Relaxed crystal structures

NaLiS (P4/nmm), relaxed in HSE06:
{"group": "P4/nmm", "origin": 2, "cell": {"a": 4.014, "c": 6.491}, "sites": [["Na", "2c", 0.25, 0.25, 0.3508], ["Li", "2a", 0.75, 0.25, 0], ["S", "2c", 0.25, 0.25, 0.7843]]}

KAuS (Cmcm), relaxed in HSE06:
{"group": "Cmcm", "cell": {"a": 6.372, "b": 7.791, "c": 7.019}, "sites": [["K", "4c", 0, 0.6224, 0.25], ["Au", "4a", 0, 0, 0], ["S", "4c", 0, 0.1935, 0.25]]}

SiSeS (I212121), relaxed in HSE06:
{"group": "I2_12_12_1", "cell": {"a": 5.858, "b": 5.64, "c": 8.95}, "sites": [["Si", "4c", 0, 0.25, 0.1288], ["S", "4a", 0.7955, 0, 0.25], ["Se", "4b", 0.25, 0.018, 0]]}

SiSeS (Ima2), relaxed in HSE06:
{"group": "Ima2", "cell": {"a": 5.715, "b": 11.152, "c": 6.435}, "sites": [["Si", "4a", 0, 0, 0], ["Se", "4b", 0.25, 0.1148, 0.1894], ["S", "4b", 0.25, 0.9027, 0.8197]]}

GeSeS (I212121), relaxed in HSE06:
{"group": "I2_12_12_1", "cell": {"a": 5.971, "b": 5.75, "c": 9.321}, "sites": [["Ge", "4c", 0, 0.25, 0.1274], ["S", "4a", 0.7863, 0, 0.25], ["Se", "4b", 0.25, 0.0084, 0]]}

GeSeS (Cc), relaxed in HSE06:
{"group": "Cc", "cell": {"a": 8.276, "b": 8.336, "c": 6.118, "beta": 130.61}, "sites": [["Ge", "4a", 0.9965, 0.879, 0], ["S", "4a", 0.8862, 0.8925, 0.2492], ["Se", "4a", 0.3656, 0.8678, 0.2513]]}

SiSeS (Cmmm), relaxed in HSE06:
{"group": "Cmmm", "cell": {"a": 8.338, "b": 9.333, "c": 5.727}, "sites": [["Si", "4k", 0, 0, 0.2559], ["Se", "4g", 0.2085, 0, 0], ["S", "4j", 0, 0.1729, 0.5]]}

CsAuS (Cmcm), relaxed in HSE06:
{"group": "Cmcm", "cell": {"a": 7.098, "b": 8.623, "c": 6.915}, "sites": [["Cs", "4c", 0, 0.6282, 0.25], ["Au", "4a", 0, 0, 0], ["S", "4c", 0, 0.179, 0.25]]}
